Relaxed structures from a DFT study of the reaction BH3(g) → BH2* + H* (dissociative adsorption) at two bonded surface atoms (bare Ge and bare Ge) on otherwise H-covered Si(110)

They can include metastable forms and reference structures, such as a clean host or a free molecule. Learned potentials proposed many of the starting structures, and made any amorphous part.

A slab (BGe2H25Si58), relaxed in r2SCAN+rVV10 with the first 24 atoms held:
86
Lattice="11.5311 0 0 0 10.8716 0 0 0 25" pbc="T T F"
H 0 0.499 6
H 3.844 0.499 6
H 7.687 0.499 6
H 1.922 3.578 6
H 5.766 3.578 6
H 9.609 3.578 6
H 0 5.934 6
H 3.844 5.934 6
H 7.687 5.934 6
H 1.922 9.014 6
H 5.766 9.014 6
H 9.609 9.014 6
Si 0 1.359 7.217
Si 3.844 1.359 7.217
Si 7.687 1.359 7.217
Si 1.922 2.718 7.217
Si 5.766 2.718 7.217
Si 9.609 2.718 7.217
Si 0 6.795 7.217
Si 3.844 6.795 7.217
Si 7.687 6.795 7.217
Si 1.922 8.154 7.217
Si 5.766 8.154 7.217
Si 9.609 8.154 7.217
Si 7.685 0.006 9.133
Si 1.925 4.083 9.124
Si 5.767 4.075 9.139
Si 9.609 4.078 9.129
Si 3.848 5.437 9.132
Si 7.688 5.434 9.131
Si 11.53 5.435 9.128
Si 1.919 9.513 9.128
Si 5.771 9.51 9.131
Si 9.602 9.512 9.132
Si 3.845 10.862 9.119
Si 11.527 10.87 9.13
Si 3.851 1.375 11.021
Si 11.528 1.37 11.04
Si 1.921 2.724 11.042
Si 11.527 6.801 11.041
Si 1.924 8.149 11.042
Si 5.776 8.146 11.047
Si 7.687 1.365 11.054
Si 5.77 2.731 11.079
Si 9.606 2.728 11.053
Si 3.85 6.793 11.053
Si 7.684 6.774 11.061
Si 9.602 8.153 11.053
Si 1.913 4.115 12.936
Si 3.86 10.817 12.913
Si 0.004 0.015 12.954
Si 7.695 0.022 12.979
Si 5.734 4.045 13.039
Si 9.605 4.076 12.982
Si 3.848 5.449 12.986
Si 7.672 5.422 13.001
Si 11.51 5.458 12.968
Si 1.906 9.511 12.956
Si 5.801 9.495 12.971
Si 9.613 9.528 12.962
Ge 3.964 1.651 14.544
Si 0.018 1.366 14.872
Si 7.712 1.369 14.9
Si 9.632 2.706 14.89
Si 1.901 2.755 14.866
Si 0.002 6.824 14.88
Si 3.84 6.813 14.899
Si 7.707 6.814 14.898
Si 5.772 8.142 14.895
Si 1.927 8.162 14.873
Si 9.615 8.17 14.871
Ge 5.887 2.889 15.25
H 0.048 0.498 16.087
H 7.784 0.466 16.088
H 1.973 3.628 16.071
H 9.642 3.583 16.099
H 0.002 5.946 16.088
H 3.808 5.946 16.109
H 7.764 5.961 16.115
H 9.618 9.044 16.082
H 1.923 9.064 16.066
H 5.761 9.052 16.082
B 5.552 3.795 17.122
H 6.152 4.837 17.125
H 4.349 3.886 17.176
H 6.033 2.918 17.805

A slab (BGe2H25Si58), relaxed in r2SCAN+rVV10 with the first 24 atoms held:
86
Lattice="11.5311 0 0 0 10.8716 0 0 0 25" pbc="T T F"
H 0 0.499 6
H 3.844 0.499 6
H 7.687 0.499 6
H 1.922 3.578 6
H 5.766 3.578 6
H 9.609 3.578 6
H 0 5.934 6
H 3.844 5.934 6
H 7.687 5.934 6
H 1.922 9.014 6
H 5.766 9.014 6
H 9.609 9.014 6
Si 0 1.359 7.217
Si 3.844 1.359 7.217
Si 7.687 1.359 7.217
Si 1.922 2.718 7.217
Si 5.766 2.718 7.217
Si 9.609 2.718 7.217
Si 0 6.795 7.217
Si 3.844 6.795 7.217
Si 7.687 6.795 7.217
Si 1.922 8.154 7.217
Si 5.766 8.154 7.217
Si 9.609 8.154 7.217
Si 0 0.002 9.128
Si 7.681 0.003 9.124
Si 1.928 4.068 9.128
Si 5.763 4.073 9.136
Si 9.611 4.077 9.128
Si 0.007 5.426 9.123
Si 3.843 5.433 9.128
Si 7.686 5.431 9.129
Si 1.923 9.521 9.128
Si 5.76 9.518 9.128
Si 9.607 9.521 9.122
Si 3.844 0.012 9.152
Si 0.003 1.356 11.048
Si 7.687 1.361 11.041
Si 1.927 2.712 11.048
Si 9.611 2.715 11.044
Si 0.001 6.791 11.031
Si 3.834 6.806 11.035
Si 7.687 6.803 11.037
Si 9.619 8.143 11.021
Si 1.915 8.162 11.044
Si 5.76 8.153 11.041
Si 3.847 1.346 11.109
Si 5.76 2.724 11.072
Si 1.896 4.089 12.947
Si 9.648 9.479 12.942
Si 7.726 10.811 12.91
Si 9.596 4.079 12.958
Si 5.743 4.173 12.952
Si 11.514 5.447 12.955
Si 3.798 5.473 12.966
Si 7.698 5.466 12.97
Si 1.935 9.504 12.977
Si 5.784 9.487 12.974
Si 3.872 10.845 13.046
Si 0.014 10.87 12.968
Ge 5.702 2.487 14.621
Si 7.732 1.278 14.809
Si 1.892 2.742 14.845
Si 11.515 1.39 14.862
Si 9.58 2.703 14.859
Si 3.837 6.814 14.893
Si 7.699 6.809 14.894
Si 11.53 6.793 14.88
Si 1.911 8.147 14.895
Si 5.773 8.139 14.895
Si 9.621 8.148 14.878
Ge 3.675 1.181 15.118
H 7.676 0.43 16.033
H 1.852 3.628 16.048
H 0 0.527 16.083
H 9.534 3.554 16.087
H 3.848 5.907 16.082
H 7.709 5.909 16.089
H 11.522 5.906 16.083
H 1.892 9.027 16.102
H 5.77 9.03 16.095
H 9.629 9.047 16.072
H 5.624 3.07 16.245
B 4.85 2.035 16.707
H 5.619 1.31 17.254
H 4.036 2.694 17.281
